Relaxed structures: Fm-3m Li2S(111) on R3c Ag3AsSe3(11-20)

8 cells of Li2S(111) on 2 of Ag3AsSe3(11-20), with [1-21] along [1-10-1]; the film is strained by +3.4% and −0.9% in the plane and −0.3% along its normal. The learned potential PET-MAD placed the film on the substrate, for up to three pairs of terminations. DFT then relaxed up to 6 Å on each side of the interface, with the rest of the substrate held and the rest of the film rigid, and the same atoms of each slab alone.

The interface (48 Ag, 16 As, 96 Li, 48 S and 48 Se atoms), relaxed in r2SCAN+rVV10:
256
Lattice="7.1638 0 0 -0.1674 15.8674 0 0 0 56" pbc="T T F"
Se 2.589 0.184 7.459
Se 6.087 8.117 7.459
Se 4.014 4.01 8.032
Se 0.349 11.944 8.032
Ag 4.041 6.663 8.149
Ag 0.375 14.596 8.149
Ag 0.713 1.502 8.464
Ag 4.211 9.436 8.464
Se 1.609 6.748 9.388
Se 5.107 14.681 9.388
As 3.807 0.775 9.458
Ag 1.893 3.821 9.525
As 0.142 8.708 9.458
Ag 5.391 11.754 9.525
As 5.469 4.712 9.778
As 1.803 12.645 9.778
Se 6.845 2.76 10.352
Se 3.179 10.694 10.352
Ag 3.541 7.654 10.893
Ag -0.125 15.587 10.893
Se 2.557 0.07 11.475
Se 6.056 8.004 11.475
Se 3.93 4.34 11.624
Se 0.265 12.274 11.624
Ag 1.257 5.85 11.815
Ag 4.755 13.783 11.815
Ag 1.863 2.37 12.421
Ag 5.361 10.304 12.421
Ag 5.138 2.389 12.936
Ag 1.472 10.323 12.936
Se 6.269 0.176 13.526
Ag 5.187 5.526 13.457
Se 2.604 8.11 13.526
Ag 1.522 13.46 13.457
Se 0.558 4.274 13.713
Se 4.056 12.207 13.713
Ag 0.161 7.743 14.253
Ag 3.659 15.676 14.253
Se 3.593 2.936 15.254
Se -0.073 10.869 15.254
As 0.408 0.924 15.441
As 2.157 4.891 15.441
As 3.906 8.858 15.441
As 5.655 12.825 15.441
Se 5.342 6.902 15.628
Se 1.676 14.836 15.628
Ag 5.575 3.776 16.628
Ag 1.91 11.71 16.628
Se 5.973 0.307 17.169
Se 2.307 8.24 17.169
Ag 3.438 1.56 17.425
Se 0.855 4.143 17.355
Ag 6.936 9.493 17.425
Se 4.353 12.076 17.355
Ag 6.887 6.356 17.946
Ag 3.222 14.29 17.946
Ag 3.305 6.356 18.613
Ag 6.804 14.29 18.613
Ag 7.02 1.56 19.133
Ag 3.355 9.493 19.133
Se 4.437 4.143 19.203
Se 0.771 12.076 19.203
Se 2.391 0.307 19.39
Se 5.889 8.24 19.39
Ag 1.994 3.776 19.93
Ag 5.492 11.71 19.93
Se 1.76 6.902 20.931
Se 5.258 14.836 20.931
As 3.99 0.924 21.118
As 5.739 4.891 21.118
As 0.324 8.858 21.118
As 2.073 12.825 21.118
Se 0.011 2.936 21.305
Se 3.509 10.869 21.305
Ag 3.743 7.743 22.305
Ag 0.077 15.676 22.305
Se 4.14 4.274 22.845
Se 0.474 12.207 22.845
Se 2.688 0.176 23.032
Se 6.186 8.11 23.032
Ag 1.605 5.526 23.102
Ag 5.104 13.46 23.102
Ag 1.556 2.389 23.623
Ag 5.054 10.323 23.623
Ag 5.01 2.308 24.28
Ag 1.341 10.469 24.594
Ag 5.126 5.554 24.814
Se 2.596 8.193 24.83
Se 6.126 0.073 24.889
Ag 1.523 13.489 24.858
Se 0.528 4.251 24.998
Se 4.061 12.212 25.048
Ag 0.129 7.65 25.395
Ag 3.557 15.538 25.832
Se 3.506 2.762 26.642
As 2.235 4.82 26.623
As 3.939 8.947 26.707
As 0.262 0.901 26.777
Se 6.949 10.761 26.819
As 5.645 12.835 26.791
Se 5.334 6.909 27
Se 1.484 14.769 27.155
Ag 5.792 3.77 27.33
Ag 2.067 11.577 27.566
Ag 0.541 7.033 28.087
Se 0.846 4.429 28.543
Se 5.935 0.684 28.614
Se 2.652 8.368 28.601
Se 4.252 12.292 28.658
Ag 3.634 14.982 28.845
Ag 0.288 9.714 29.132
Ag 3.867 2.586 29.174
Li 5.61 11.206 30.738
Li 5.997 15.022 30.741
Li 6.19 3.005 30.76
Li 2.216 5.123 30.75
Li 5.751 6.991 30.841
Li 2.184 12.983 30.838
Li 2.215 1.066 30.998
Li 2.408 9.054 31.009
S 3.534 3.059 31.536
S 6.997 9.065 31.482
S 3.387 15.02 31.523
S 6.998 13.016 31.638
S 7.029 5.078 31.724
S 3.465 7.009 31.753
S 3.384 11.059 31.763
S 0.013 1.11 31.85
Li 4.812 1.09 32.44
Li 1.016 11.066 32.449
Li 1.106 3.135 32.537
Li 4.702 5.049 32.471
Li 1.102 7.019 32.46
Li 4.639 9.067 32.481
Li 4.624 13.053 32.457
Li 0.989 14.957 32.521
Li 3.52 3.065 34.145
Li 7.047 5.082 34.138
Li 3.47 7.041 34.134
Li 7.026 9.049 34.13
Li 3.412 11.04 34.14
Li 6.975 13 34.099
Li 3.378 14.996 34.109
Li 7.137 1.105 34.194
S 4.721 1.104 34.923
S 4.678 5.049 34.945
S 1.069 7.075 34.929
S 4.662 9.042 34.934
S 1.025 11.017 34.931
S 4.602 13.03 34.931
S 1.152 3.105 34.958
S 1.019 14.976 34.955
Li 2.351 1.111 35.752
Li 5.912 3.094 35.752
Li 2.309 5.078 35.752
Li 5.87 7.061 35.752
Li 2.267 9.044 35.752
Li 5.828 11.028 35.752
Li 2.226 13.011 35.752
Li 5.787 14.995 35.752
Li 4.723 1.107 37.388
Li 1.12 3.091 37.388
Li 4.681 5.074 37.388
Li 1.079 7.058 37.388
Li 4.639 9.041 37.388
Li 1.037 11.024 37.388
Li 4.598 13.008 37.388
Li 0.995 14.991 37.388
S 2.342 1.109 38.198
S 5.903 3.093 38.198
S 2.3 5.076 38.198
S 5.861 7.06 38.198
S 2.258 9.043 38.198
S 5.819 11.026 38.198
S 2.216 13.01 38.198
S 5.777 14.993 38.198
Li 7.127 1.111 39.008
Li 3.524 3.094 39.008
Li 7.085 5.078 39.008
Li 3.482 7.061 39.008
Li 7.043 9.044 39.008
Li 3.44 11.028 39.008
Li 7.001 13.011 39.008
Li 3.399 14.995 39.008
Li 2.335 1.107 40.644
Li 5.896 3.091 40.644
Li 2.293 5.074 40.644
Li 5.854 7.058 40.644
Li 2.252 9.041 40.644
Li 5.812 11.024 40.644
Li 2.21 13.008 40.644
Li 5.771 14.991 40.644
S 7.117 1.109 41.454
S 3.515 3.093 41.454
S 7.076 5.076 41.454
S 3.473 7.06 41.454
S 7.034 9.043 41.454
S 3.431 11.026 41.454
S 6.992 13.01 41.454
S 3.389 14.993 41.454
Li 4.739 1.111 42.265
Li 1.136 3.094 42.265
Li 4.697 5.078 42.265
Li 1.094 7.061 42.265
Li 4.655 9.044 42.265
Li 1.052 11.028 42.265
Li 4.613 13.011 42.265
Li 1.011 14.995 42.265
Li 7.111 1.107 43.901
Li 3.508 3.091 43.901
Li 7.069 5.074 43.901
Li 3.466 7.058 43.901
Li 7.027 9.041 43.901
Li 3.425 11.024 43.901
Li 6.986 13.008 43.901
Li 3.383 14.991 43.901
S 4.732 1.11 44.693
S 1.13 3.093 44.693
S 4.691 5.077 44.693
S 1.088 7.06 44.693
S 4.649 9.044 44.693
S 1.046 11.027 44.693
S 4.607 13.011 44.693
S 1.004 14.994 44.693
Li 2.355 1.112 45.515
Li 5.916 3.095 45.515
Li 2.313 5.079 45.515
Li 5.874 7.062 45.515
Li 2.271 9.046 45.515
Li 5.832 11.029 45.515
Li 2.229 13.012 45.515
Li 5.79 14.996 45.515
Li 4.726 1.106 47.127
Li 1.124 3.09 47.127
Li 4.685 5.073 47.127
Li 1.082 7.056 47.127
Li 4.643 9.04 47.127
Li 1.04 11.023 47.127
Li 4.601 13.007 47.127
Li 0.998 14.99 47.127
S 2.336 1.105 47.964
S 5.896 3.089 47.964
S 2.294 5.072 47.964
S 5.855 7.055 47.964
S 2.252 9.039 47.964
S 5.813 11.022 47.964
S 2.21 13.006 47.964
S 5.771 14.989 47.964
Li 7.119 1.107 48.603
Li 3.516 3.09 48.603
Li 7.077 5.073 48.603
Li 3.474 7.057 48.603
Li 7.035 9.04 48.603
Li 3.433 11.024 48.603
Li 6.994 13.007 48.603
Li 3.391 14.99 48.603

The strained slab of Fm-3m Li2S(111) alone (96 Li and 48 S atoms), relaxed in r2SCAN+rVV10:
144
Lattice="7.1638 0 0 -0.1674 15.8674 0 0 0 30.72" pbc="T T F"
Li 2.345 1.101 6.583
Li 5.906 3.085 6.583
Li 2.303 5.068 6.583
Li 5.864 7.052 6.583
Li 2.261 9.035 6.583
Li 5.822 11.018 6.583
Li 2.219 13.002 6.583
Li 5.78 14.985 6.583
S 7.128 1.102 7.222
S 3.525 3.086 7.222
S 7.086 5.069 7.222
S 3.483 7.052 7.222
S 7.044 9.036 7.222
S 3.442 11.019 7.222
S 7.003 13.003 7.222
S 3.4 14.986 7.222
Li 4.736 1.101 8.06
Li 1.133 3.084 8.06
Li 4.694 5.067 8.06
Li 1.091 7.051 8.06
Li 4.652 9.034 8.06
Li 1.049 11.018 8.06
Li 4.61 13.001 8.06
Li 1.007 14.985 8.06
Li 7.109 1.097 9.671
Li 3.506 3.08 9.671
Li 7.067 5.063 9.671
Li 3.464 7.047 9.671
Li 7.025 9.03 9.671
Li 3.422 11.014 9.671
Li 6.983 12.997 9.671
Li 3.38 14.98 9.671
S 4.73 1.098 10.494
S 1.127 3.081 10.494
S 4.688 5.065 10.494
S 1.085 7.048 10.494
S 4.646 9.031 10.494
S 1.043 11.015 10.494
S 4.604 12.998 10.494
S 1.002 14.982 10.494
Li 2.351 1.1 11.286
Li 5.912 3.084 11.286
Li 2.309 5.067 11.286
Li 5.87 7.051 11.286
Li 2.267 9.034 11.286
Li 5.828 11.017 11.286
Li 2.225 13.001 11.286
Li 5.787 14.984 11.286
Li 4.723 1.097 12.922
Li 1.12 3.08 12.922
Li 4.681 5.064 12.922
Li 1.079 7.047 12.922
Li 4.639 9.03 12.922
Li 1.037 11.014 12.922
Li 4.598 12.997 12.922
Li 0.995 14.981 12.922
S 2.342 1.099 13.732
S 5.903 3.082 13.732
S 2.3 5.066 13.732
S 5.861 7.049 13.732
S 2.258 9.033 13.732
S 5.819 11.016 13.732
S 2.216 12.999 13.732
S 5.777 14.983 13.732
Li 7.127 1.1 14.543
Li 3.524 3.084 14.543
Li 7.085 5.067 14.543
Li 3.482 7.051 14.543
Li 7.043 9.034 14.543
Li 3.44 11.017 14.543
Li 7.001 13.001 14.543
Li 3.399 14.984 14.543
Li 2.335 1.097 16.179
Li 5.896 3.08 16.179
Li 2.293 5.064 16.179
Li 5.854 7.047 16.179
Li 2.252 9.03 16.179
Li 5.812 11.014 16.179
Li 2.21 12.997 16.179
Li 5.771 14.981 16.179
S 7.118 1.099 16.989
S 3.515 3.082 16.989
S 7.076 5.066 16.989
S 3.473 7.049 16.989
S 7.034 9.033 16.989
S 3.431 11.016 16.989
S 6.992 12.999 16.989
S 3.389 14.983 16.989
Li 4.739 1.1 17.799
Li 1.136 3.084 17.799
Li 4.697 5.067 17.799
Li 1.094 7.051 17.799
Li 4.655 9.034 17.799
Li 1.053 11.017 17.799
Li 4.613 13.001 17.799
Li 1.011 14.984 17.799
Li 7.111 1.097 19.435
Li 3.508 3.08 19.435
Li 7.069 5.064 19.435
Li 3.466 7.047 19.435
Li 7.027 9.03 19.435
Li 3.425 11.014 19.435
Li 6.986 12.997 19.435
Li 3.383 14.981 19.435
S 4.732 1.099 20.227
S 1.13 3.083 20.227
S 4.691 5.066 20.227
S 1.088 7.05 20.227
S 4.649 9.033 20.227
S 1.046 11.017 20.227
S 4.607 13 20.227
S 1.004 14.983 20.227
Li 2.355 1.101 21.049
Li 5.916 3.085 21.049
Li 2.313 5.068 21.049
Li 5.874 7.052 21.049
Li 2.271 9.035 21.049
Li 5.832 11.019 21.049
Li 2.229 13.002 21.049
Li 5.79 14.986 21.049
Li 4.726 1.096 22.661
Li 1.124 3.079 22.661
Li 4.685 5.062 22.661
Li 1.082 7.046 22.661
Li 4.643 9.029 22.661
Li 1.04 11.013 22.661
Li 4.601 12.996 22.661
Li 0.998 14.98 22.661
S 2.336 1.095 23.498
S 5.896 3.078 23.498
S 2.294 5.062 23.498
S 5.855 7.045 23.498
S 2.252 9.028 23.498
S 5.813 11.012 23.498
S 2.21 12.995 23.498
S 5.771 14.979 23.498
Li 7.119 1.096 24.137
Li 3.516 3.079 24.137
Li 7.077 5.063 24.137
Li 3.474 7.046 24.137
Li 7.035 9.03 24.137
Li 3.433 11.013 24.137
Li 6.994 12.996 24.137
Li 3.391 14.98 24.137
